Relaxed point defects in In4As3P (P-43m)

Each is one defect in a periodic cell, named by the atoms that it adds and removes. Nearby atoms may have rearranged, and its site needn't be the most stable one. Unless it was free, the lattice is the bulk crystal's, which may come from another functional.

One interstitial Ni atom (As18In24NiP6, charge +2, atomic moments summing to 1.5 μB), loosely relaxed in r2SCAN+rVV10:
49
Lattice="-6.032 -6.032 6.032 -6.032 6.032 6.032 -6.032 0 -12.0639" pbc="T T T"
As -9.05 -0.047 -9.043
In -7.524 1.435 -7.532
As -9.09 2.968 -6.088
As -8.974 -3.055 -5.976
P -6.017 0.01 -6.043
In -10.721 -4.564 -4.57
In -10.571 1.429 -4.573
In -4.527 1.472 -4.552
In -7.467 -1.451 -4.496
As -12.022 3.038 -3.083
As -12.102 -3.002 -3
As -5.989 -2.97 -2.973
As -9.058 0.01 -2.989
As -3.015 -0.011 -3.027
As -5.993 2.991 -2.985
In -13.568 1.49 -1.685
In -10.611 -1.472 -1.473
In -7.5 1.469 -1.459
In -10.599 4.534 -1.48
In -7.48 -4.481 -1.449
In -4.518 -1.444 -1.444
As -9.072 -2.985 0.017
P -6.024 0.002 0.023
P -0.053 -0.012 -0.031
As -9.02 3.044 -0.024
P -12.129 0.097 0.091
Ni -14.017 0.95 0.954
In -13.565 -1.69 1.476
In -7.503 -1.472 1.492
In -4.555 1.477 1.509
In -10.531 1.554 1.528
In -7.501 4.554 1.495
As -6.046 -3.056 3
As -9.034 0.005 3.014
As -15.007 0.063 2.97
As -6.028 3.017 3.021
In -7.558 -4.54 4.529
In -4.589 -1.52 4.513
In -7.49 1.475 4.544
In -10.577 -1.443 4.556
As -9.083 -3.033 6.019
P -12.085 0.004 6.026
P -6.029 -0.044 6.03
As -9.044 2.988 6.012
In -7.538 -1.514 7.47
In -10.596 1.487 7.475
In -7.551 4.531 7.486
As -9.088 -0.036 8.988
In -10.6 -1.465 10.577

One interstitial Ni atom (As18In24NiP6, charge +4), relaxed in r2SCAN+rVV10:
49
Lattice="-6.032 -6.032 6.032 -6.032 6.032 6.032 -6.032 0 -12.0639" pbc="T T T"
As -9.024 -0.064 -9.028
In -7.55 1.503 -7.546
P -6.004 0.086 -6.082
As -9.06 3.026 -6.068
P -12.047 -0.022 -5.978
As -8.876 -3.195 -5.845
In -10.806 -4.564 -4.583
In -7.499 -1.296 -4.573
In -10.553 1.494 -4.575
In -4.543 1.504 -4.541
As -3.053 -0.064 -3.085
As -12.007 3.075 -3.09
As -12.084 -2.983 -2.982
As -15.061 -0.017 -3.026
As -9.046 0.059 -3.004
In -13.513 1.518 -1.622
In -10.507 -1.497 -1.517
In -7.46 1.481 -1.495
In -10.624 4.57 -1.464
In -4.484 -1.447 -1.414
In -7.495 -4.557 -1.302
As -8.984 3.073 -0.088
As -9.048 -2.991 0.047
P -12.033 0.045 0.004
P -6.058 -0.044 -0.006
Ni -13.395 1.287 1.332
In -13.518 -1.6 1.469
In -7.487 -1.501 1.529
In -4.546 1.428 1.481
In -10.397 1.531 1.485
In -7.47 4.514 1.493
As -12.237 2.852 2.834
As -14.939 0.162 2.854
As -6.035 -3.098 3.049
As -12.012 -3.008 3.039
As -9.007 -0.011 3.04
As -6.003 2.981 3.012
In -7.594 -4.603 4.536
In -4.649 -1.444 4.498
In -10.536 -1.486 4.575
In -7.453 1.459 4.554
As -9.049 -3.055 6.044
As -9.072 2.932 6.002
P -6.084 5.98 5.972
P -12.025 -0.04 6.06
In -7.525 -1.511 7.509
In -10.575 1.453 7.537
In -7.56 4.522 7.458
In -10.581 -1.484 10.547

One interstitial Ni atom (As18In24NiP6, charge -2), loosely relaxed in r2SCAN+rVV10:
49
Lattice="-6.032 -6.032 6.032 -6.032 6.032 6.032 -6.032 0 -12.0639" pbc="T T T"
In -7.526 1.352 -7.595
In -10.552 -1.578 -7.487
P -6.009 -0.033 -6.069
As -9.11 2.759 -6.094
As -8.976 -3.074 -5.997
In -10.721 -4.587 -4.607
In -7.541 -1.443 -4.555
In -10.617 1.323 -4.553
In -4.56 1.461 -4.586
As -3.051 -0.074 -3.105
As -12.001 3.048 -3.092
As -12.114 -3.01 -3.012
As -6.05 -2.997 -3.018
As -6.026 2.985 -3.017
As -9.091 -0.054 -2.934
In -13.58 1.469 -1.748
In -7.573 -4.514 -1.493
In -4.564 -1.473 -1.482
In -7.527 1.466 -1.471
In -10.51 4.578 -1.52
In -10.754 -1.412 -1.388
In -15.962 -0.839 -0.85
As -9.113 -2.977 -0.008
P -6.057 -0.014 0.023
P -0.192 0.009 -0.045
As -9.014 3.031 0.006
P -12.207 0.099 0.094
Ni -14.368 0.583 0.524
In -13.66 -1.706 1.43
In -7.551 -1.498 1.496
In -10.582 1.498 1.462
In -4.649 1.513 1.554
In -7.405 4.43 1.55
As -6.046 -3.059 2.989
As -3.069 -0.092 2.964
As -15.059 0.05 2.956
As -9.032 0.036 3.02
As -5.787 3.198 3.206
In -7.623 -4.578 4.448
In -10.604 -1.445 4.531
In -7.394 1.537 4.451
As -9.064 2.958 5.946
As -9.146 -3.09 5.96
P -6.065 -0.091 5.987
P -12.148 -0.016 5.989
In -7.568 -1.581 7.398
In -10.643 1.469 7.399
In -7.58 4.492 7.452
As -9.086 -0.038 8.814

One interstitial Ni atom (As18In24NiP6, charge -1, atomic moments summing to 0.6 μB), relaxed in r2SCAN+rVV10:
49
Lattice="-6.032 -6.032 6.032 -6.032 6.032 6.032 -6.032 0 -12.0639" pbc="T T T"
In -7.53 1.374 -7.587
In -10.575 -1.561 -7.514
P -6.04 -0.046 -6.066
As -9.077 2.814 -6.062
As -9.027 -3.098 -6.022
In -7.547 -1.499 -4.558
In -10.633 1.359 -4.568
In -4.563 1.439 -4.587
In -10.74 -4.541 -4.548
As -3.036 -0.066 -3.092
As -12.001 3.064 -3.095
As -12.132 -2.981 -2.99
As -6.043 -2.997 -3.007
As -9.09 -0.047 -2.983
As -5.986 2.964 -2.982
In -13.554 1.502 -1.732
In -7.564 -4.536 -1.52
In -4.555 -1.459 -1.474
In -7.537 1.452 -1.481
In -10.523 4.565 -1.507
In -10.699 -1.431 -1.413
In -16.033 -0.91 -0.932
As -9.106 -3.011 -0.02
P -6.058 -0.008 0.022
P -0.144 0.034 -0.011
P -12.209 0.052 0.048
As -9.033 3.004 0.005
Ni -14.351 0.573 0.56
In -13.587 -1.727 1.481
In -7.558 -1.502 1.473
In -10.623 1.486 1.463
In -7.424 4.426 1.546
In -4.65 1.521 1.556
As -15.073 0.021 2.928
As -6.057 -3.047 2.979
As -3.063 -0.074 2.967
As -9.042 0.033 2.996
As -5.799 3.204 3.204
In -7.413 1.542 4.436
In -7.595 -4.571 4.458
In -10.572 -1.44 4.547
As -9.124 -3.088 5.98
P -6.071 -0.07 5.975
P -12.15 -0.029 5.986
As -9.065 2.961 5.952
In -7.565 -1.558 7.41
In -10.662 1.476 7.403
In -7.58 4.499 7.451
As -9.069 0.006 8.845

One interstitial Ni atom (As18In24NiP6, charge +1, atomic moments summing to 0.8 μB), loosely relaxed in r2SCAN+rVV10:
49
Lattice="-6.032 -6.032 6.032 -6.032 6.032 6.032 -6.032 0 -12.0639" pbc="T T T"
As -9.05 -0.044 -9.04
In -7.524 1.45 -7.532
As -9.082 2.971 -6.08
As -8.996 -3.033 -5.993
P -6.032 0.012 -6.033
In -10.678 -4.546 -4.571
In -10.571 1.438 -4.574
In -4.528 1.474 -4.556
In -7.483 -1.46 -4.508
As -12.015 3.035 -3.07
As -12.085 -3.009 -2.996
As -6.005 -2.986 -2.983
As -9.052 0.01 -2.997
As -3.015 -0.014 -3.029
As -5.989 2.982 -2.985
In -13.585 1.527 -1.656
In -7.502 -4.503 -1.461
In -4.532 -1.454 -1.455
In -10.614 -1.449 -1.472
In -7.509 1.478 -1.459
In -10.596 4.574 -1.491
As -9.072 -2.986 0.003
P -6.03 0.003 0.022
P -0.039 -0.004 -0.016
As -9.042 3.047 -0.025
P -12.114 0.061 0.076
Ni -14.004 0.914 0.908
In -13.569 -1.67 1.501
In -7.513 -1.481 1.489
In -10.547 1.533 1.514
In -4.552 1.474 1.508
In -7.504 4.541 1.488
As -6.045 -3.05 3.003
As -15.016 0.031 2.977
As -9.035 0.007 3.016
As -6.022 3.02 3.027
In -7.55 -4.55 4.532
In -4.584 -1.52 4.528
In -7.495 1.475 4.547
In -10.578 -1.45 4.554
As -9.076 -3.033 6.022
P -12.085 0.003 6.025
P -6.032 -0.038 6.032
As -9.045 2.997 6.017
In -7.529 -1.518 7.486
In -10.594 1.481 7.48
In -7.538 4.53 7.495
As -9.074 -0.026 8.993
In -10.587 -1.456 10.585

One interstitial Co atom (As18CoIn24P6, charge +3, atomic moments summing to 3.3 μB), relaxed in r2SCAN+rVV10:
49
Lattice="-6.032 -6.032 6.032 -6.032 6.032 6.032 -6.032 0 -12.0639" pbc="T T T"
In -7.522 1.408 -7.459
As -9.019 3.146 -6.073
As -9.1 -2.931 -5.959
P -6.019 0.027 -5.969
In -10.588 -4.538 -4.538
In -7.492 -1.459 -4.5
In -10.615 1.511 -4.511
In -4.555 1.523 -4.496
As -6.042 -3.011 -2.985
As -3.05 0.031 -2.966
As -8.996 0.095 -3.027
As -12.047 3.1 -3.015
As -12.123 -2.898 -2.917
As -15.04 -0.031 -2.891
In -10.418 -1.425 -1.469
In -13.574 1.676 -1.456
In -7.5 -4.496 -1.415
In -4.562 -1.469 -1.44
Co -13.499 -1.431 -1.415
In -7.494 1.532 -1.424
In -10.587 4.589 -1.426
P -12.158 -0.039 -0.057
P -6.028 0.029 0.035
As -9.073 3.028 0.016
As -9.034 -2.986 0.072
P -0.094 0.079 0.075
In -1.544 -1.451 1.519
In -7.48 -1.446 1.524
In -10.56 1.517 1.539
In -4.58 1.537 1.513
In -7.58 4.591 1.52
In -13.583 -1.431 1.664
As -9.059 -0.003 3.037
As -3.057 0.048 3.038
As -6.087 3.052 3.027
As -12.052 -2.977 3.069
As -6.039 -3.002 3.079
As -15.123 0.091 3.104
In -7.573 -4.494 4.577
In -10.601 -1.42 4.596
In -4.571 -1.436 4.568
In -7.566 1.534 4.558
In -4.736 4.615 4.603
P -6.028 0.084 6.019
As -9.088 -2.968 6.067
P -12.091 0.01 6.09
As -9.072 3.019 6.087
In -7.527 -1.404 7.427
In -10.635 1.516 7.543

One interstitial Co atom (As18CoIn24P6, charge +1, atomic moments summing to 1.9 μB), loosely relaxed in r2SCAN+rVV10:
49
Lattice="-6.032 -6.032 6.032 -6.032 6.032 6.032 -6.032 0 -12.0639" pbc="T T T"
In -7.515 1.441 -7.541
P -6.016 -0.004 -6.052
As -9.067 2.968 -6.081
As -9.012 -3.033 -6.022
In -10.657 -4.565 -4.566
In -10.569 1.433 -4.585
In -4.523 1.457 -4.562
In -7.486 -1.462 -4.538
As -12.023 3.027 -3.091
As -12.09 -3.021 -3.019
As -6.015 -3.006 -3.006
As -9.044 -0.002 -3.015
As -3.006 -0.029 -3.037
As -5.989 2.966 -2.997
In -13.552 1.496 -1.658
In -10.579 -1.506 -1.511
In -4.528 -1.475 -1.473
In -7.501 1.459 -1.472
In -10.593 4.525 -1.495
As -9.055 -3.007 0.004
P -12.059 0.02 0.024
P -6.02 -0.012 0.007
As -9.026 3.024 -0.027
Co -13.859 0.994 0.985
In -13.552 -1.662 1.491
In -7.504 -1.486 1.477
In -10.533 1.518 1.501
In -4.54 1.466 1.485
In -7.495 4.535 1.474
As -6.038 -3.059 2.987
As -15.039 0.008 2.993
As -9.03 -0.007 3.007
As -3.01 -0.044 3.004
As -6.017 3.004 3.005
In -7.532 -4.563 4.522
In -10.57 -1.473 4.538
In -4.574 -1.523 4.502
In -7.487 1.466 4.533
In -13.533 1.505 4.571
As -9.06 -3.043 6.007
P -12.066 -0.011 6.012
P -6.021 -0.043 6.012
As -9.038 2.986 6.005
P -6.046 6.019 6.001
In -7.521 -1.517 7.468
In -10.582 1.469 7.474
In -7.53 4.533 7.473
As -9.062 -0.037 8.992
In -10.58 -1.481 10.567

One interstitial Co atom (As18CoIn24P6, charge -1), loosely relaxed in r2SCAN+rVV10:
49
Lattice="-6.032 -6.032 6.032 -6.032 6.032 6.032 -6.032 0 -12.0639" pbc="T T T"
In -7.494 1.452 -7.562
In -10.539 -1.552 -7.468
As -9.099 2.907 -6.082
As -8.955 -3.06 -5.991
P -12.06 -0.048 -6.028
P -6.02 0.01 -6.038
In -10.598 -4.598 -4.616
In -4.56 1.508 -4.554
In -7.5 -1.449 -4.516
In -10.6 1.431 -4.529
As -12.042 -3.032 -3.043
As -6.015 -2.979 -2.978
As -9.075 -0.017 -2.968
As -3.03 -0.005 -3.045
As -12.042 3.039 -3.029
As -6.061 3.018 -3.01
In -13.546 1.439 -1.609
In -7.535 -4.488 -1.453
In -16.568 -1.437 -1.454
In -4.543 -1.45 -1.454
In -7.529 1.48 -1.465
In -10.537 4.613 -1.529
In -10.711 -1.415 -1.417
As -9.087 -2.955 0.015
P -6.037 0.013 0.035
P -0.053 -0.011 -0.031
As -9.047 3.048 -0.009
P -12.125 0.086 0.109
Co -13.984 0.873 0.881
In -13.613 -1.614 1.423
In -7.518 -1.479 1.509
In -10.565 1.524 1.507
In -4.55 1.48 1.513
In -7.503 4.54 1.484
As -6.017 -3.028 3.019
As -9.032 0.021 3.038
As -3.021 -0.045 3.016
As -15.002 0.071 2.973
As -6.007 3.041 3.04
In -7.542 -4.558 4.507
In -10.606 -1.455 4.533
In -7.474 1.476 4.559
As -9.088 -3.046 5.99
P -12.09 0.011 6.023
As -9.043 3.001 6.015
In -7.527 -1.548 7.472
In -10.597 1.478 7.479
In -7.527 4.526 7.5
As -9.062 -0.031 8.956

One interstitial Co atom (As18CoIn24P6, charge -3), loosely relaxed in r2SCAN+rVV10:
49
Lattice="-6.032 -6.032 6.032 -6.032 6.032 6.032 -6.032 0 -12.0639" pbc="T T T"
In -7.512 1.336 -7.619
In -10.505 -1.625 -7.439
P -5.973 -0.021 -6.089
As -9.144 2.686 -6.118
As -8.924 -3.112 -5.943
In -10.74 -4.593 -4.631
In -7.519 -1.406 -4.557
In -4.545 1.487 -4.606
In -10.646 1.301 -4.518
As -3.059 -0.07 -3.121
As -12.031 3.034 -3.072
As -12.11 -3.003 -3.022
As -6.05 -2.995 -3.021
As -6.034 2.986 -3.026
As -9.091 -0.062 -2.912
In -13.598 1.416 -1.715
In -10.482 4.622 -1.597
In -7.592 -4.493 -1.476
In -4.575 -1.47 -1.493
In -7.537 1.477 -1.465
In -10.818 -1.354 -1.351
In -15.924 -0.853 -0.816
P -0.196 -0.007 -0.074
As -9.114 -2.923 -0.006
P -6.056 -0.007 0.025
As -9.008 3.08 -0.017
P -12.261 0.141 0.144
Co -14.354 0.511 0.622
In -13.694 -1.773 1.405
In -10.571 1.523 1.428
In -7.546 -1.483 1.517
In -7.394 4.442 1.539
In -4.64 1.505 1.556
As -15.029 0.11 2.91
As -6.033 -3.053 2.996
As -3.071 -0.117 2.964
As -9.033 0.061 3.023
As -5.791 3.194 3.198
In -7.625 -4.583 4.429
In -10.612 -1.432 4.517
In -7.383 1.53 4.461
As -9.157 -3.097 5.939
As -9.063 2.966 5.937
P -6.058 -0.113 5.988
P -12.139 0.001 5.987
In -7.578 -1.592 7.389
In -10.636 1.476 7.4
In -7.572 4.484 7.446
As -9.103 -0.059 8.811

One interstitial Co atom (As18CoIn24P6, charge -2, atomic moments summing to 0.9 μB), loosely relaxed in r2SCAN+rVV10:
49
Lattice="-6.032 -6.032 6.032 -6.032 6.032 6.032 -6.032 0 -12.0639" pbc="T T T"
In -7.533 1.353 -7.596
In -10.559 -1.567 -7.499
P -6.021 -0.049 -6.08
As -9.122 2.755 -6.096
As -9.01 -3.087 -6.003
In -10.743 -4.542 -4.567
In -7.541 -1.47 -4.559
In -10.645 1.334 -4.555
In -4.564 1.444 -4.593
As -3.038 -0.071 -3.109
As -12.031 3.048 -3.095
As -12.148 -2.981 -3
As -6.043 -2.995 -3.013
As -9.098 -0.062 -2.966
As -6.01 2.962 -2.998
In -13.577 1.462 -1.71
In -7.574 -4.52 -1.507
In -4.554 -1.462 -1.483
In -7.543 1.447 -1.481
In -10.519 4.565 -1.55
In -10.739 -1.424 -1.397
In -15.891 -0.806 -0.785
As -9.111 -2.992 -0.012
P -6.059 -0.015 0.018
P -0.147 0.029 -0.045
As -9.024 3.024 -0.009
P -12.202 0.08 0.059
Co -14.262 0.572 0.693
In -13.626 -1.764 1.442
In -10.603 1.499 1.447
In -7.556 -1.499 1.485
In -4.654 1.517 1.549
In -7.408 4.42 1.54
As -3.066 -0.089 2.949
As -15.073 0.058 2.935
As -6.048 -3.049 2.979
As -9.044 0.04 2.999
As -5.787 3.204 3.2
In -7.602 -4.576 4.448
In -7.399 1.539 4.429
In -10.595 -1.44 4.53
As -9.058 2.963 5.938
As -9.141 -3.09 5.956
P -6.083 -0.086 5.977
P -12.15 -0.018 5.981
In -7.597 -1.554 7.407
In -10.646 1.476 7.396
In -7.567 4.509 7.43
As -9.109 -0.019 8.846

One interstitial Co atom (As18CoIn24P6, atomic moments summing to 1.1 μB), loosely relaxed in r2SCAN+rVV10:
49
Lattice="-6.032 -6.032 6.032 -6.032 6.032 6.032 -6.032 0 -12.0639" pbc="T T T"
In -7.5 1.427 -7.557
As -9.098 2.907 -6.105
As -8.986 -3.018 -5.996
P -6.013 -0.001 -6.043
In -10.599 -4.583 -4.599
In -10.585 1.418 -4.555
In -4.533 1.486 -4.561
In -7.474 -1.457 -4.515
As -12.034 3.016 -3.054
As -12.055 -3.044 -3.029
As -9.05 -0.012 -2.989
As -3.01 -0.016 -3.043
As -6.032 2.989 -3.021
In -13.575 1.469 -1.615
In -7.51 -4.511 -1.46
In -16.593 -1.473 -1.492
In -10.638 -1.462 -1.465
In -4.529 -1.467 -1.472
In -7.506 1.474 -1.468
In -10.562 4.576 -1.526
As -9.063 -2.981 0.004
P -6.021 -0.005 0.014
As -9.026 3.051 -0.03
P -12.072 0.05 0.081
Co -13.922 0.885 0.88
In -13.602 -1.661 1.416
In -7.505 -1.483 1.491
In -10.531 1.524 1.487
In -4.54 1.469 1.491
In -7.492 4.541 1.473
As -6.02 -3.052 2.995
As -3.01 -0.054 2.996
As -14.991 0.026 2.974
As -9.024 0.006 3.018
As -12.032 3.028 3.038
As -6.016 3.01 3.013
In -7.528 -4.567 4.516
In -10.59 -1.47 4.519
In -4.538 -1.542 4.535
In -7.475 1.457 4.547
As -9.072 -3.046 5.99
P -6.021 -0.06 6.022
P -12.066 -0.001 6.012
As -9.029 2.992 6.004
P -6.047 6.017 5.999
In -7.515 -1.549 7.471
In -10.576 1.469 7.468
In -7.512 4.52 7.482
As -9.056 -0.042 8.968

One interstitial Co atom (As18CoIn24P6, charge +2, atomic moments summing to 2.6 μB), loosely relaxed in r2SCAN+rVV10:
49
Lattice="-6.032 -6.032 6.032 -6.032 6.032 6.032 -6.032 0 -12.0639" pbc="T T T"
In -7.531 1.423 -7.476
As -9.096 -2.93 -5.96
P -6.03 0.03 -5.976
As -9.025 3.12 -6.05
In -10.59 -4.519 -4.516
In -7.501 -1.451 -4.5
In -10.608 1.517 -4.508
In -4.562 1.526 -4.502
As -6.046 -3.005 -2.983
As -3.051 0.03 -2.971
As -9.01 0.085 -3.013
As -12.051 3.103 -3.013
As -12.124 -2.914 -2.932
As -15.039 -0.01 -2.912
In -10.451 -1.428 -1.461
In -13.571 1.671 -1.452
In -7.502 -4.499 -1.411
In -4.566 -1.465 -1.441
Co -13.515 -1.404 -1.409
In -7.499 1.526 -1.423
In -10.589 4.59 -1.425
P -12.151 -0.019 -0.04
P -6.03 0.03 0.04
As -9.076 3.03 0.022
As -9.039 -2.985 0.066
In -7.492 -1.451 1.523
In -1.532 -1.447 1.509
In -10.575 1.512 1.535
In -4.572 1.533 1.518
In -7.573 4.584 1.52
In -13.586 -1.434 1.65
As -9.062 0.002 3.039
As -3.053 0.033 3.036
As -6.076 3.055 3.032
As -12.062 -2.981 3.072
As -6.04 -3 3.071
As -15.117 0.085 3.105
In -7.565 -4.501 4.574
In -10.601 -1.43 4.593
In -4.574 -1.438 4.569
In -7.559 1.533 4.553
In -4.698 4.61 4.597
P -6.031 0.083 6.022
P -6.101 -5.954 6.099
As -9.082 -2.976 6.061
P -12.084 0.012 6.092
As -9.067 3.026 6.076
In -7.519 -1.421 7.439
In -10.619 1.519 7.546

One interstitial Co atom (As18CoIn24P6, charge +4, atomic moments summing to 3.9 μB), relaxed in r2SCAN+rVV10:
49
Lattice="-6.032 -6.032 6.032 -6.032 6.032 6.032 -6.032 0 -12.0639" pbc="T T T"
In -7.523 1.382 -7.464
As -9.005 3.149 -6.074
As -9.098 -2.926 -5.956
P -6.017 0.02 -5.967
In -10.587 -4.524 -4.533
In -7.486 -1.458 -4.495
In -10.618 1.509 -4.503
In -4.565 1.526 -4.507
As -6.041 -3.026 -2.986
As -3.058 0.026 -2.971
As -8.991 0.095 -3.026
As -12.044 3.105 -3.019
As -12.144 -2.887 -2.91
As -15.024 -0.024 -2.891
In -10.423 -1.403 -1.453
In -13.572 1.687 -1.453
In -7.49 -4.5 -1.396
Co -13.538 -1.465 -1.427
In -4.561 -1.475 -1.438
In -7.479 1.523 -1.41
In -10.585 4.585 -1.424
P -12.178 -0.041 -0.072
P -6.016 0.024 0.043
As -9.073 3.016 0.013
As -9.038 -2.985 0.071
P -0.096 0.087 0.077
In -1.544 -1.45 1.516
In -7.473 -1.448 1.526
In -10.57 1.501 1.523
In -4.567 1.538 1.521
In -7.586 4.584 1.52
In -13.575 -1.402 1.674
As -9.059 -0.004 3.03
As -3.057 0.038 3.035
As -6.075 3.054 3.029
As -12.055 -2.983 3.069
As -6.037 -3.007 3.084
As -15.13 0.101 3.113
In -7.568 1.537 4.543
In -7.582 -4.493 4.567
In -10.601 -1.411 4.594
In -4.569 -1.437 4.567
In -4.736 4.644 4.595
P -6.021 0.093 6.009
As -9.086 -2.97 6.064
P -12.09 0.002 6.099
As -9.068 3.008 6.089
In -7.524 -1.386 7.413
In -10.639 1.514 7.545
